Relaxed structures from a DFT study of SiPh(OMe)3 adsorbed on bare W(110)

They can include metastable forms and reference structures, such as a clean host or a free molecule. Learned potentials proposed many of the starting structures, and made any amorphous part.

A slab (C9H14O3SiW84), relaxed in r2SCAN+rVV10 with the first 42 atoms held:
111
Lattice="12.9382 0 0 -5.9863 11.47 0 0 0 31" pbc="T T F"
W 3.862 0.273 5
W 11.586 0.819 5
W 6.373 1.365 5
W 1.159 1.912 5
W 8.883 2.458 5
W 3.669 3.004 5
W -1.545 3.55 5
W 6.179 4.096 5
W 0.966 4.643 5
W 8.69 5.189 5
W 3.476 5.735 5
W -1.738 6.281 5
W 5.986 6.827 5
W 0.772 7.374 5
W 8.497 7.92 5
W 3.283 8.466 5
W -1.931 9.012 5
W 5.793 9.558 5
W 0.579 10.104 5
W -4.635 10.651 5
W 3.09 11.197 5
W 0 0 7.235
W 7.724 0.546 7.235
W 2.51 1.092 7.235
W 10.235 1.639 7.235
W 5.021 2.185 7.235
W -0.193 2.731 7.235
W 7.531 3.277 7.235
W 2.317 3.823 7.235
W 10.042 4.37 7.235
W 4.828 4.916 7.235
W -0.386 5.462 7.235
W 7.338 6.008 7.235
W 2.124 6.554 7.235
W -3.09 7.101 7.235
W 4.635 7.647 7.235
W -0.579 8.193 7.235
W 7.145 8.739 7.235
W 1.931 9.285 7.235
W -3.283 9.832 7.235
W 4.441 10.378 7.235
W -0.772 10.924 7.235
W 3.868 0.27 9.452
W 11.591 0.828 9.479
W 6.37 1.374 9.475
W 1.164 1.921 9.463
W 8.883 2.456 9.474
W 3.673 3.001 9.481
W -1.55 3.554 9.452
W 6.182 4.101 9.469
W 0.961 4.645 9.481
W 8.694 5.194 9.472
W 3.466 5.719 9.499
W -1.73 6.283 9.475
W 5.981 6.819 9.475
W 0.775 7.378 9.469
W 8.499 7.921 9.467
W 3.278 8.458 9.475
W -1.932 9.011 9.474
W 5.794 9.56 9.457
W 0.582 10.11 9.472
W -4.63 10.659 9.479
W 3.09 11.2 9.467
W 7.721 0.55 11.649
W 10.209 1.635 11.631
W 5.042 2.189 11.606
W 7.537 3.279 11.629
W 10.035 4.368 11.611
W -0.392 5.483 11.605
W 7.366 6.018 11.623
W -3.086 7.099 11.649
W 4.66 7.688 11.592
W -0.581 8.199 11.629
W 7.165 8.738 11.641
W 1.927 9.316 11.623
W -3.274 9.806 11.631
W 4.431 10.395 11.641
W -0.771 10.917 11.61
W 6.929 11.431 11.64
W 2.517 1.078 11.713
W -0.208 2.731 11.715
W 2.332 3.85 11.749
W 4.858 4.943 11.732
W 2.135 6.595 11.733
C 0.736 1.2 13.611
C 2.906 2.37 13.787
C 0.761 3.664 13.798
H 0.182 0.283 13.895
C 2.176 1.131 13.872
C 0.004 2.442 13.874
C 2.226 3.667 13.917
O 4.694 5.064 13.97
O 2.322 6.522 13.977
H 3.949 2.344 14.113
H 0.255 4.574 14.128
H 2.589 0.294 14.422
H -0.928 2.416 14.423
Si 3.1 5.137 14.475
H 6.39 6.132 14.47
H 0.826 7.77 14.641
H 2.45 8.502 14.553
H 6.48 4.369 14.726
C 5.849 5.252 14.824
C 1.886 7.609 14.833
H 5.517 5.398 15.85
H 2.068 7.34 15.871
O 3.161 5.323 16.101
H 2.479 3.447 16.701
H 4.195 3.772 17.032
C 3.196 4.218 16.998
H 2.94 4.583 17.991

A slab (C9H14O3SiW84), relaxed in r2SCAN+rVV10 with the first 42 atoms held:
111
Lattice="12.9382 0 0 -5.9863 11.47 0 0 0 31" pbc="T T F"
W 3.862 0.273 5
W 11.586 0.819 5
W 6.373 1.365 5
W 1.159 1.912 5
W 8.883 2.458 5
W 3.669 3.004 5
W -1.545 3.55 5
W 6.179 4.096 5
W 0.966 4.643 5
W 8.69 5.189 5
W 3.476 5.735 5
W -1.738 6.281 5
W 5.986 6.827 5
W 0.772 7.374 5
W 8.497 7.92 5
W 3.283 8.466 5
W -1.931 9.012 5
W 5.793 9.558 5
W 0.579 10.104 5
W -4.635 10.651 5
W 3.09 11.197 5
W 0 0 7.235
W 7.724 0.546 7.235
W 2.51 1.092 7.235
W 10.235 1.639 7.235
W 5.021 2.185 7.235
W -0.193 2.731 7.235
W 7.531 3.277 7.235
W 2.317 3.823 7.235
W 10.042 4.37 7.235
W 4.828 4.916 7.235
W -0.386 5.462 7.235
W 7.338 6.008 7.235
W 2.124 6.554 7.235
W -3.09 7.101 7.235
W 4.635 7.647 7.235
W -0.579 8.193 7.235
W 7.145 8.739 7.235
W 1.931 9.285 7.235
W -3.283 9.832 7.235
W 4.441 10.378 7.235
W -0.772 10.924 7.235
W 3.871 0.287 9.48
W 11.582 0.822 9.473
W 6.385 1.371 9.469
W 1.163 1.924 9.476
W 8.886 2.443 9.467
W 3.652 3 9.477
W -1.541 3.558 9.469
W 6.164 4.082 9.472
W 0.967 4.649 9.472
W 8.687 5.178 9.478
W 3.477 5.726 9.483
W -1.733 6.287 9.472
W 5.991 6.832 9.468
W 0.775 7.375 9.471
W 8.5 7.921 9.464
W 3.285 8.467 9.472
W -1.929 9.013 9.466
W 5.791 9.558 9.47
W 0.586 10.115 9.482
W -4.636 10.659 9.468
W 3.096 11.193 9.457
W 10.239 1.651 11.616
W -0.213 2.75 11.61
W 10.072 4.399 11.629
W 4.871 4.945 11.611
W -0.382 5.475 11.638
W 7.366 6.052 11.621
W 2.12 6.562 11.628
W -3.076 7.112 11.648
W 4.644 7.653 11.635
W -0.569 8.193 11.64
W 7.15 8.747 11.642
W 1.939 9.275 11.633
W -3.283 9.816 11.612
W 4.43 10.377 11.622
W -0.802 10.904 11.637
W 6.919 11.46 11.62
W 7.735 0.552 11.733
W 2.469 1.062 11.69
W 5.013 2.191 11.716
W 2.325 3.825 11.716
W 7.572 3.314 11.76
C 5.758 0.799 13.611
C 5.928 3.269 13.716
C 7.2 0.669 13.885
C 7.979 1.872 13.9
C 5.088 2.088 13.887
C 7.38 3.195 13.916
H -0.816 11.371 13.892
O 2.488 1.006 13.951
O 2.641 3.714 13.97
H 5.488 4.231 14.01
H 8.998 1.806 14.272
H 0.479 0.762 14.402
H 1.562 11.28 14.445
Si 3.393 2.305 14.46
H 7.87 3.978 14.48
H 2.51 5.691 14.534
H -4.479 10.785 14.582
C 1.45 0.39 14.746
H 1.017 4.736 14.737
C 2.1 4.731 14.854
H 1.601 0.644 15.795
H 2.387 4.505 15.879
O 3.26 2.384 16.089
H 5.148 1.683 16.626
H 3.796 0.587 16.994
C 4.107 1.636 16.957
H 4.026 2.064 17.955

A slab (C9H14O3SiW84), relaxed in r2SCAN+rVV10 with the first 42 atoms held:
111
Lattice="12.9382 0 0 -5.9863 11.47 0 0 0 31" pbc="T T F"
W 3.862 0.273 5
W 11.586 0.819 5
W 6.373 1.365 5
W 1.159 1.912 5
W 8.883 2.458 5
W 3.669 3.004 5
W -1.545 3.55 5
W 6.179 4.096 5
W 0.966 4.643 5
W 8.69 5.189 5
W 3.476 5.735 5
W -1.738 6.281 5
W 5.986 6.827 5
W 0.772 7.374 5
W 8.497 7.92 5
W 3.283 8.466 5
W -1.931 9.012 5
W 5.793 9.558 5
W 0.579 10.104 5
W -4.635 10.651 5
W 3.09 11.197 5
W 0 0 7.235
W 7.724 0.546 7.235
W 2.51 1.092 7.235
W 10.235 1.639 7.235
W 5.021 2.185 7.235
W -0.193 2.731 7.235
W 7.531 3.277 7.235
W 2.317 3.823 7.235
W 10.042 4.37 7.235
W 4.828 4.916 7.235
W -0.386 5.462 7.235
W 7.338 6.008 7.235
W 2.124 6.554 7.235
W -3.09 7.101 7.235
W 4.635 7.647 7.235
W -0.579 8.193 7.235
W 7.145 8.739 7.235
W 1.931 9.285 7.235
W -3.283 9.832 7.235
W 4.441 10.378 7.235
W -0.772 10.924 7.235
W 3.856 0.273 9.467
W 11.591 0.822 9.471
W 6.373 1.36 9.459
W 1.162 1.915 9.479
W 8.89 2.456 9.471
W 3.681 3.025 9.492
W -1.541 3.55 9.475
W 6.198 4.094 9.457
W 0.976 4.653 9.496
W 8.704 5.188 9.457
W 3.495 5.744 9.457
W -1.733 6.285 9.472
W 5.992 6.801 9.475
W 0.755 7.389 9.472
W 8.488 7.917 9.472
W 3.253 8.455 9.473
W -1.947 9.017 9.461
W 5.79 9.544 9.478
W 0.571 10.097 9.478
W -4.639 10.65 9.476
W 3.087 11.184 9.476
W 7.724 0.549 11.634
W 2.511 1.088 11.648
W 10.247 1.642 11.646
W 5.043 2.154 11.625
W 7.553 3.235 11.583
W 10.059 4.364 11.633
W -0.376 5.419 11.647
W 7.376 5.988 11.636
W -3.115 7.091 11.61
W -3.311 9.839 11.62
W 4.449 10.403 11.62
W -0.787 10.943 11.609
W 6.944 11.467 11.646
W -0.181 2.717 11.657
W 2.323 3.765 11.668
W 2.098 6.538 11.702
W 4.664 7.677 11.69
W -0.647 8.219 11.678
W 7.142 8.76 11.662
W 1.946 9.338 11.713
W 4.857 4.875 11.798
C 3.521 6.459 13.325
C 6.132 5.757 13.667
C 3.79 5.082 13.786
C 5.798 7.2 13.814
Si 1.113 7.476 13.787
C 4.411 7.514 13.845
O -0.501 8.103 13.819
H 7.163 5.477 13.936
O 1.881 9.002 13.921
C 5.145 4.751 14.043
H 2.973 4.457 14.153
H 6.514 7.848 14.318
H 4.026 8.4 14.328
H 5.445 3.814 14.495
H -1.988 6.906 14.629
H -2.266 8.667 14.678
H 0.536 10.368 14.732
C -1.519 7.882 14.799
H 2.26 10.805 14.814
H 0.724 4.897 14.861
C 1.545 9.987 14.911
O 1.253 6.872 15.308
C 0.904 5.558 15.718
H -1.068 7.922 15.791
H 1.615 9.528 15.899
H 1.716 5.15 16.321
H -0.005 5.59 16.324

A slab (C9H14O3SiW84), relaxed in rev-vdW-DF2 with the first 42 atoms held:
111
Lattice="12.9809 0 0 -6.0061 11.5079 0 0 0 31.1023" pbc="T T F"
W 3.875 0.274 5.016
W 11.624 0.822 5.016
W 6.394 1.369 5.016
W 1.163 1.918 5.016
W 8.912 2.466 5.016
W 3.681 3.014 5.016
W -1.55 3.562 5.016
W 6.199 4.109 5.016
W 0.969 4.658 5.016
W 8.719 5.206 5.016
W 3.487 5.754 5.016
W -1.744 6.302 5.016
W 6.006 6.849 5.016
W 0.774 7.398 5.016
W 8.525 7.946 5.016
W 3.294 8.494 5.016
W -1.937 9.042 5.016
W 5.812 9.589 5.016
W 0.581 10.137 5.016
W -4.65 10.686 5.016
W 3.1 11.234 5.016
W 0 0 7.259
W 7.75 0.548 7.259
W 2.518 1.096 7.259
W 10.269 1.644 7.259
W 5.038 2.192 7.259
W -0.194 2.74 7.259
W 7.556 3.288 7.259
W 2.325 3.836 7.259
W 10.075 4.384 7.259
W 4.844 4.932 7.259
W -0.387 5.48 7.259
W 7.362 6.028 7.259
W 2.131 6.576 7.259
W -3.1 7.124 7.259
W 4.65 7.672 7.259
W -0.581 8.22 7.259
W 7.169 8.768 7.259
W 1.937 9.316 7.259
W -3.294 9.864 7.259
W 4.456 10.412 7.259
W -0.775 10.96 7.259
W 3.879 0.272 9.482
W 11.63 0.831 9.508
W 6.391 1.378 9.504
W 1.167 1.927 9.494
W 8.912 2.465 9.504
W 3.684 3.011 9.511
W -1.554 3.565 9.482
W 6.201 4.115 9.499
W 0.965 4.66 9.511
W 8.723 5.21 9.501
W 3.477 5.737 9.53
W -1.735 6.303 9.504
W 6 6.841 9.505
W 0.779 7.402 9.499
W 8.526 7.948 9.496
W 3.289 8.484 9.505
W -1.938 9.042 9.503
W 5.813 9.592 9.489
W 0.583 10.144 9.501
W -4.645 10.695 9.508
W 3.101 11.236 9.496
W 5.066 2.192 11.639
W 10.067 4.383 11.65
W -0.4 5.505 11.639
W 4.675 7.713 11.629
W -0.772 10.952 11.649
W 7.745 0.552 11.683
W 2.529 1.085 11.743
W 10.241 1.641 11.665
W -0.208 2.745 11.744
W 7.566 3.288 11.667
W 7.393 6.036 11.657
W -3.094 7.121 11.683
W -0.586 8.229 11.666
W 7.191 8.767 11.675
W 1.931 9.348 11.657
W -3.283 9.837 11.664
W 4.445 10.431 11.675
W 6.952 11.468 11.673
W 2.339 3.861 11.773
W 4.872 4.954 11.765
W 2.138 6.612 11.766
C 0.729 1.183 13.669
C 2.173 1.12 13.923
C 0 2.43 13.925
C 2.904 2.358 13.851
C 0.754 3.653 13.864
H 0.173 0.259 13.955
C 2.222 3.659 13.958
O 4.706 5.066 14.015
O 2.319 6.533 14.021
H 3.955 2.332 14.174
H 0.241 4.569 14.192
H 2.599 0.263 14.446
H -0.958 2.404 14.447
Si 3.099 5.133 14.525
H 6.392 6.168 14.531
H 2.493 8.517 14.617
H 0.837 7.821 14.675
H 6.516 4.39 14.764
C 5.862 5.266 14.875
C 1.898 7.63 14.883
H 5.526 5.392 15.912
H 2.058 7.346 15.93
O 3.161 5.324 16.163
H 2.449 3.435 16.736
C 3.133 4.227 17.08
H 4.139 3.796 17.206
H 2.786 4.606 18.05

A slab (C9H14O3SiW84), relaxed in vdW-DF2 with the first 42 atoms held:
111
Lattice="13.2824 0 0 -6.1456 11.7751 0 0 0 31.8246" pbc="T T F"
W 3.965 0.28 5.133
W 11.894 0.841 5.133
W 6.543 1.401 5.133
W 1.19 1.963 5.133
W 9.119 2.523 5.133
W 3.767 3.084 5.133
W -1.586 3.644 5.133
W 6.343 4.205 5.133
W 0.992 4.766 5.133
W 8.921 5.327 5.133
W 3.568 5.888 5.133
W -1.784 6.448 5.133
W 6.145 7.009 5.133
W 0.792 7.57 5.133
W 8.723 8.131 5.133
W 3.37 8.691 5.133
W -1.982 9.252 5.133
W 5.947 9.812 5.133
W 0.594 10.373 5.133
W -4.758 10.934 5.133
W 3.172 11.495 5.133
W 0 0 7.427
W 7.929 0.56 7.427
W 2.577 1.121 7.427
W 10.507 1.683 7.427
W 5.155 2.243 7.427
W -0.198 2.804 7.427
W 7.731 3.364 7.427
W 2.379 3.925 7.427
W 10.309 4.486 7.427
W 4.956 5.047 7.427
W -0.396 5.607 7.427
W 7.533 6.168 7.427
W 2.181 6.728 7.427
W -3.172 7.29 7.427
W 4.758 7.85 7.427
W -0.594 8.411 7.427
W 7.335 8.972 7.427
W 1.982 9.532 7.427
W -3.37 10.094 7.427
W 4.559 10.654 7.427
W -0.792 11.215 7.427
W 3.967 0.276 9.708
W 11.902 0.85 9.734
W 6.541 1.408 9.725
W 1.193 1.97 9.728
W 9.119 2.523 9.726
W 3.768 3.079 9.734
W -1.591 3.645 9.708
W 6.343 4.213 9.725
W 0.987 4.765 9.734
W 8.923 5.331 9.725
W -1.778 6.45 9.725
W 6.138 7 9.73
W 0.8 7.572 9.725
W 8.723 8.132 9.719
W 3.366 8.681 9.73
W -1.982 9.252 9.726
W 5.951 9.819 9.714
W 0.598 10.377 9.725
W -4.753 10.945 9.733
W 3.174 11.496 9.719
W 3.558 5.871 9.756
W 10.48 1.685 11.934
W 5.199 2.232 11.9
W 7.744 3.365 11.944
W 10.292 4.489 11.929
W -0.426 5.641 11.901
W 7.558 6.174 11.934
W 4.779 7.885 11.908
W -0.601 8.422 11.944
W 7.357 8.977 11.945
W 1.976 9.558 11.933
W -3.355 10.069 11.934
W 4.555 10.675 11.945
W -0.782 11.2 11.928
W 7.93 0.561 11.954
W 2.601 1.108 12.024
W -0.221 2.82 12.025
W 2.392 3.947 12.02
W 4.981 5.064 12.039
W 2.186 6.76 12.039
W -3.172 7.289 11.954
W 7.12 11.746 11.956
C 0.735 1.193 14.175
C 2.184 1.165 14.347
C 2.913 2.387 14.316
C 0.771 3.675 14.33
C 2.245 3.701 14.31
C 0.033 2.461 14.352
O 4.732 5.12 14.438
O 2.351 6.576 14.448
H 0.194 0.293 14.475
H 3.961 2.354 14.595
H 0.254 4.585 14.616
H 2.654 0.276 14.744
H -0.974 2.458 14.748
Si 3.12 5.166 14.965
H 6.365 6.3 15.007
H 1.086 8.125 15.007
H 6.594 4.538 15.163
H 2.824 8.481 15.194
C 5.901 5.363 15.313
C 2.046 7.729 15.33
H 5.572 5.421 16.349
H 2.006 7.388 16.361
O 3.144 5.303 16.619
H 2.415 3.426 17.24
C 3.156 4.173 17.533
H 4.146 3.707 17.557
H 2.916 4.556 18.523
